Relaxed crystal structures

KNa2GaO3 (Pnma), relaxed in r2SCAN:
{"group": "Pnma", "cell": {"a": 6.486, "b": 6.132, "c": 10.149}, "sites": [["K", "4c", 0.1592, 0.25, 0.4654], ["Na", "8d", 0.0108, 0.0095, 0.7689], ["Ga", "4c", 0.169, 0.25, 0.0103], ["O", "4a", 0, 0, 0], ["O", "4c", 0.28, 0.25, 0.1753], ["O", "4c", 0.3288, 0.25, 0.8623]]}

NaTiO(BO3) (Pnma), relaxed in r2SCAN:
{"group": "Pnma", "cell": {"a": 6.025, "b": 5.922, "c": 8.575}, "sites": [["Ti", "4a", 0, 0, 0], ["Na", "4c", -0.0296, 0.25, 0.3402], ["B", "4c", 0.1984, 0.75, 0.2698], ["O", "4c", 0.8507, 0.25, 0.0815], ["O", "4c", 0.2186, 0.25, 0.9251], ["O", "8d", 0.1566, 0.9521, 0.1992]]}

NaYTiO4 (Pnma), relaxed in r2SCAN:
{"group": "Pnma", "cell": {"a": 9.535, "b": 6.178, "c": 5.508}, "sites": [["Ti", "4a", 0, 0, 0], ["Y", "4c", 0.316, 0.25, 0.0692], ["Na", "4c", 0.3271, 0.75, 0.0695], ["O", "4c", 0.0437, 0.25, 0.2197], ["O", "4c", 0.9516, 0.25, 0.7717], ["O", "8d", 0.1874, -0.0002, 0.8708]]}

NaLaZrO4 (Pnma), relaxed in r2SCAN:
{"group": "Pnma", "cell": {"a": 10.231, "b": 6.589, "c": 5.815}, "sites": [["Zr", "4a", 0, 0, 0], ["La", "4c", 0.3172, 0.25, 0.0586], ["Na", "4c", 0.3262, 0.75, 0.0617], ["O", "4c", 0.045, 0.25, 0.222], ["O", "4c", 0.956, 0.25, 0.7761], ["O", "8d", 0.1878, -0.0004, 0.8624]]}

NaLiUO4 (Pnma), relaxed in r2SCAN:
{"group": "Pnma", "cell": {"a": 11.077, "b": 6.198, "c": 5.205}, "sites": [["Na", "4a", 0, 0, 0], ["U", "4c", 0.2677, 0.25, 1.0012], ["Li", "4c", 0.0877, 0.25, 0.4514], ["O", "4c", 0.12, 0.25, 0.8094], ["O", "4c", 0.4191, 0.25, 0.1804], ["O", "8d", 0.1747, 0.0211, 0.2625]]}

NaTiO(BO3) (Pnma), relaxed in r2SCAN:
{"group": "Pnma", "cell": {"a": 8.439, "b": 6.032, "c": 6.095}, "sites": [["Ti", "4a", 0, 0, 0], ["Na", "4c", 0.3622, 0.25, 1.0093], ["B", "4c", 0.2886, 0.75, 0.1439], ["O", "4c", 0.9906, 0.25, 0.1819], ["O", "4c", 0.0727, 0.25, 0.7758], ["O", "8d", 0.2188, 0.9469, 0.0975]]}

NaLiWO4 (Pnma), relaxed in r2SCAN:
{"group": "Pnma", "cell": {"a": 10.847, "b": 5.786, "c": 5.033}, "sites": [["Na", "4a", 0, 0, 0], ["W", "4c", 0.2757, 0.25, 0.937], ["Li", "4c", 0.0827, 0.25, 0.4509], ["O", "4c", 0.1172, 0.25, 0.8165], ["O", "4c", 0.4047, 0.25, 0.1727], ["O", "8d", 0.1794, 0.0045, 0.247]]}

NaBeTaO4 (Pnma), relaxed in PBEsol:
{"group": "Pnma", "cell": {"a": 6.019, "b": 6.121, "c": 9.049}, "sites": [["Ta", "4a", 0, 0, 0], ["Na", "4c", 0.9557, 0.25, 0.3295], ["Be", "4c", 0.2019, 0.75, 0.2685], ["O", "4c", 0.8305, 0.25, 0.0766], ["O", "4c", 0.212, 0.25, 0.9366], ["O", "8d", 0.1505, 0.9667, 0.1896]]}

NaZrO(BO3) (Pnma), relaxed in r2SCAN:
{"group": "Pnma", "cell": {"a": 6.449, "b": 6.53, "c": 8.285}, "sites": [["Zr", "4a", 0, 0, 0], ["Na", "4c", 1.0051, 0.25, 0.3491], ["B", "4c", 0.1657, 0.75, 0.299], ["O", "4c", 0.8521, 0.25, 0.0872], ["O", "4c", 0.2292, 0.25, 0.9499], ["O", "8d", 0.1148, 0.9334, 0.2312]]}
